Relaxed structures: Fm-3m Rb2Se(111) on P63/mmc GaS(0001)

3 cells of Rb2Se(111) on 7 of GaS(0001), with [1-21] along [5-4-10]; the film is strained by −3.3% and −3.3% in the plane and +3.3% along its normal. The learned potential PET-MAD placed the film on the substrate, for up to three pairs of terminations. DFT then relaxed up to 6 Å on each side of the interface, with the rest of the substrate held and the rest of the film rigid, and the same atoms of each slab alone.

The interface (42 Ga, 24 Rb, 42 S and 12 Se atoms), relaxed in r2SCAN+rVV10:
120
Lattice="-1.7892 9.2969 0 -7.1568 -6.198 0 0 0 53.76" pbc="T T F"
S -7.157 -4.129 6.791
S -5.368 -1.03 6.791
S -1.789 -1.03 6.791
S -7.157 2.069 6.791
S -3.578 2.069 6.791
S -5.367 5.168 6.791
S -1.789 5.168 6.791
Ga -7.157 -2.063 7.872
Ga -3.579 -2.063 7.872
Ga -5.368 1.036 7.872
Ga -1.789 1.036 7.872
Ga -7.157 4.135 7.872
Ga -3.579 4.135 7.872
Ga -1.789 7.234 7.872
Ga -7.155 -2.067 10.317
Ga -3.576 -2.066 10.317
Ga -5.366 1.032 10.317
Ga -1.787 1.032 10.317
Ga -7.155 4.131 10.317
Ga -3.576 4.131 10.317
Ga -1.787 7.23 10.317
S -7.157 -4.132 11.394
S -5.368 -1.033 11.394
S -1.789 -1.033 11.394
S -7.157 2.066 11.394
S -3.578 2.066 11.394
S -5.368 5.165 11.394
S -1.789 5.165 11.394
S -7.157 -2.066 14.545
S -3.578 -2.066 14.545
S -5.368 1.033 14.545
S -1.789 1.033 14.545
S -7.157 4.132 14.545
S -3.578 4.132 14.545
S -1.789 7.231 14.545
Ga -7.157 -4.132 15.618
Ga -5.368 -1.033 15.618
Ga -1.789 -1.033 15.618
Ga -7.157 2.066 15.618
Ga -3.578 2.066 15.618
Ga -5.368 5.165 15.618
Ga -1.789 5.165 15.618
Ga -7.157 -4.132 18.055
Ga -5.368 -1.033 18.055
Ga -1.789 -1.033 18.055
Ga -7.157 2.066 18.055
Ga -3.578 2.066 18.055
Ga -5.368 5.165 18.055
Ga -1.789 5.165 18.055
S -7.157 -2.066 19.129
S -3.578 -2.066 19.129
S -5.368 1.033 19.129
S -1.789 1.033 19.129
S -7.157 4.132 19.129
S -3.578 4.132 19.129
S -1.789 7.231 19.129
S -7.157 -4.132 22.28
S -5.368 -1.033 22.28
S -1.789 -1.033 22.28
S -7.157 2.066 22.28
S -3.578 2.066 22.28
S -5.368 5.165 22.28
S -1.789 5.165 22.28
Ga -7.156 -2.064 23.343
Ga -3.582 -2.067 23.346
Ga -1.79 1.04 23.347
Ga -1.786 7.232 23.343
Ga -5.367 1.034 23.355
Ga -7.159 4.135 23.352
Ga -3.579 4.134 23.354
Ga -7.153 -2.066 25.771
Ga -3.601 -2.071 25.779
Ga -5.365 1.028 25.797
Ga -1.788 1.06 25.781
Ga -7.163 4.139 25.791
Ga -3.583 4.132 25.796
Ga -1.775 7.221 25.774
S -1.789 -1.033 26.811
S -7.159 -4.125 26.878
S -5.373 -1.039 26.881
S -7.159 2.065 26.868
S -3.58 2.067 26.885
S -5.372 5.166 26.877
S -1.785 5.163 26.864
Rb -7.434 -2.007 29.987
Rb -5.649 3.161 29.986
Rb -2.098 -0.965 30.158
Se -6.841 -5.094 31.322
Se -5.083 0.071 31.333
Se -3.269 5.213 31.319
Rb -4.473 -3.044 32.565
Rb -8.045 1.094 32.559
Rb -2.679 2.139 32.564
Rb -6.856 -5.098 34.827
Rb -5.067 0.067 34.827
Rb -3.278 5.232 34.827
Se -4.471 -3.033 36.069
Se -8.05 1.099 36.069
Se -2.682 2.132 36.069
Rb -7.454 -1.998 37.313
Rb -2.086 -0.965 37.313
Rb -5.665 3.167 37.313
Rb -4.47 -3.032 39.593
Rb -8.049 1.1 39.593
Rb -2.681 2.133 39.593
Se -7.453 -2 40.836
Se -2.086 -0.967 40.836
Se -5.664 3.165 40.836
Rb -6.857 -5.097 42.079
Rb -5.068 0.068 42.079
Rb -3.279 5.232 42.079
Rb -7.457 -1.999 44.332
Rb -2.09 -0.966 44.332
Rb -5.668 3.165 44.332
Se -6.87 -5.098 45.629
Se -5.08 0.067 45.629
Se -3.291 5.232 45.629
Rb -4.481 -3.033 46.937
Rb -8.059 1.099 46.937
Rb -2.692 2.132 46.937

The strained slab of Fm-3m Rb2Se(111) alone (24 Rb and 12 Se atoms), relaxed in r2SCAN+rVV10:
36
Lattice="-1.7892 9.2969 0 -7.1568 -6.198 0 0 0 30.24" pbc="T T F"
Rb -7.466 -1.99 6.703
Rb -2.099 -0.957 6.703
Rb -5.677 3.175 6.703
Se -6.87 -5.09 7.957
Se -5.081 0.075 7.957
Se -3.292 5.24 7.957
Rb -4.484 -3.024 9.241
Rb -8.062 1.108 9.241
Rb -2.695 2.141 9.241
Rb -6.865 -5.092 11.495
Rb -5.076 0.073 11.495
Rb -3.287 5.238 11.495
Se -4.481 -3.027 12.738
Se -8.059 1.105 12.738
Se -2.692 2.138 12.738
Rb -7.463 -1.993 13.982
Rb -2.095 -0.96 13.982
Rb -5.674 3.172 13.982
Rb -4.48 -3.026 16.262
Rb -8.058 1.106 16.262
Rb -2.691 2.139 16.262
Se -7.463 -1.994 17.504
Se -2.095 -0.961 17.504
Se -5.674 3.171 17.504
Rb -6.867 -5.092 18.748
Rb -5.078 0.073 18.748
Rb -3.288 5.238 18.748
Rb -7.467 -1.994 21.001
Rb -2.099 -0.961 21.001
Rb -5.678 3.171 21.001
Se -6.879 -5.092 22.297
Se -5.09 0.073 22.297
Se -3.301 5.238 22.297
Rb -4.49 -3.027 23.606
Rb -8.069 1.105 23.606
Rb -2.701 2.138 23.606
